Relaxed point defects in Lu3Al5O12 (Ia-3d)

Each is one defect in a periodic cell, named by the atoms that it adds and removes. Nearby atoms may have rearranged, and its site needn't be the most stable one. Unless it was free, the lattice is the bulk crystal's, which may come from another functional.

Al in place of one O atom (Al21Lu12O47, charge +5), relaxed in r2SCAN:
80
Lattice="5.9488 5.9488 -5.9488 5.9488 5.9488 5.9488 5.9488 -5.9488 -5.9488" pbc="T T T"
O 11.452 0.621 -10.182
Al 8.973 2.929 -8.963
Al 8.907 -2.929 -8.899
Al 10.378 0.038 -8.917
O 13.072 2.242 -8.583
O 9.305 1.266 -8.217
Al 12.373 3.645 -7.825
O 8.252 3.58 -7.272
O 7.653 -0.367 -6.658
O 6.577 -4.207 -6.34
O 12.401 4.185 -6.201
Al 8.854 -1.477 -6.017
Lu 8.704 1.465 -5.951
Al 8.956 4.451 -5.855
Lu 14.907 4.477 -5.867
O 6.551 1.817 -5.661
O 10.049 -0.274 -5.511
O 7.69 5.554 -5.318
O 13.697 6.311 -5.293
O 8.241 -2.559 -4.772
O 14.254 2.438 -4.796
O 9.601 3.222 -4.841
Lu 5.897 -3.042 -4.54
O 11.98 0.845 -4.47
Al 5.918 2.988 -4.492
Lu 11.802 3.131 -4.407
O 6.32 -0.527 -4.253
O 11.432 5.387 -4.235
O 8.605 1.168 -3.604
O 15.197 4.764 -3.578
O 9.242 7.171 -3.633
O 4.715 2.364 -3.352
O 7.147 3.546 -3.37
O 13.088 8.334 -3.325
Al 8.881 -2.969 -3.058
Lu 4.54 0.097 -3.138
Lu 7.378 5.924 -3.108
Al 7.409 0.07 -3.023
Lu 10.497 0.066 -3.019
Al 8.899 2.942 -2.955
Al 10.352 5.976 -2.988
Lu 13.34 5.997 -2.971
O 4.827 -2.221 -2.684
O 13.062 3.631 -2.685
O 10.669 2.39 -2.603
O 9.211 4.773 -2.382
O 8.105 -1.364 -2.287
Al 2.049 -0.554 -1.996
O 6.251 0.568 -1.765
O 5.623 5.402 -1.802
O 11.47 6.601 -1.804
Lu 5.939 2.919 -1.519
Al 11.915 2.961 -1.508
Lu 11.811 8.958 -1.536
O 9.545 8.68 -1.302
O 8.263 2.586 -1.219
O 3.547 3.284 -1.209
O 3.712 -0.285 -0.989
O 10.056 0.318 -0.711
O 11.255 4.155 -0.385
O 7.707 6.298 -0.276
Al 9.042 7.467 -0.232
Lu 8.973 4.401 -0.102
Al 11.871 5.931 -0.071
Al 11.812 -0.001 -0.016
Al 8.92 1.481 -0.026
Al 5.863 5.704 -0.045
Al 6.057 0.082 0.051
Lu 2.956 1.548 0.095
O 5.287 1.732 0.344
O 6.525 4.097 0.329
O 11.211 10.126 0.35
O 10.12 6.334 0.545
O 9.52 2.63 1.187
Al 5.905 2.945 1.49
Al 7.764 6.646 1.699
O 8.455 4.955 2.25
O 4.674 3.684 2.544
O 8.342 7.133 3.342
O 6.276 5.333 4.18

Al in place of one O atom (Al21Lu12O47, charge +4, atomic moments summing to 0.4 μB), loosely relaxed in r2SCAN:
80
Lattice="5.9488 5.9488 -5.9488 5.9488 5.9488 5.9488 5.9488 -5.9488 -5.9488" pbc="T T T"
O 11.479 0.649 -10.166
Al 10.369 0.008 -8.971
Al 8.897 -2.934 -8.891
O 13.088 2.303 -8.524
O 9.265 1.211 -8.281
Al 11.87 2.962 -7.437
O 8.251 3.569 -7.222
O 7.735 -0.35 -6.6
O 6.6 -4.182 -6.303
O 12.451 4.221 -6.327
O 11.297 1.762 -6.238
Al 11.76 -0.071 -6.113
Lu 14.883 4.493 -5.953
Al 8.904 -1.478 -5.946
Lu 8.89 1.467 -5.93
Al 8.939 4.462 -5.812
O 6.586 1.793 -5.635
O 10.124 -0.337 -5.326
O 7.682 5.586 -5.341
O 13.69 6.317 -5.298
O 8.274 -2.569 -4.722
O 14.182 2.411 -4.716
O 9.536 3.308 -4.726
Lu 5.956 -2.963 -4.476
Al 5.927 2.968 -4.487
Lu 11.779 3.165 -4.467
O 11.426 5.375 -4.261
O 6.339 -0.611 -4.202
O 8.578 1.182 -3.612
O 15.196 4.734 -3.619
O 9.234 7.16 -3.613
O 7.139 3.573 -3.363
O 4.707 2.345 -3.347
O 13.105 8.344 -3.339
Lu 4.581 0.062 -3.089
Lu 7.386 5.914 -3.139
Al 8.89 -2.946 -2.98
Al 7.462 -0.009 -2.979
Al 8.892 2.924 -2.962
Al 10.368 5.975 -2.978
Lu 13.362 5.971 -2.97
Lu 10.424 -0.032 -2.95
O 10.721 2.312 -2.654
O 13.064 3.639 -2.673
O 4.716 -2.356 -2.638
O 8.578 -1.189 -2.326
O 9.217 4.788 -2.34
Al 2.062 -0.582 -1.931
O 5.608 5.346 -1.862
O 6.296 0.606 -1.784
O 11.518 6.572 -1.803
Al 11.924 2.938 -1.511
Lu 5.944 2.95 -1.515
Lu 11.835 8.909 -1.51
O 8.285 2.598 -1.219
O 3.553 3.304 -1.19
O 9.543 8.601 -1.234
O 3.777 -0.311 -0.93
O 10.09 0.36 -0.645
O 11.286 4.158 -0.392
Lu 8.989 4.407 -0.09
O 7.676 6.294 -0.111
Al 9.035 7.451 -0.101
Al 11.812 0.025 -0.002
Al 6.06 0.067 -0.007
Al 8.918 1.494 -0.008
Al 11.933 5.932 -0.044
Lu 2.98 1.561 0.115
O 5.314 1.743 0.338
O 6.486 4.18 0.314
O 11.225 10.121 0.354
O 10.159 6.305 0.578
O 9.522 2.655 1.173
Al 5.933 2.977 1.471
Al 7.671 6.59 1.805
O 8.474 4.924 2.313
O 4.725 3.592 2.591
Al 8.945 2.913 2.913
O 8.364 7.102 3.418
O 6.279 5.33 4.191
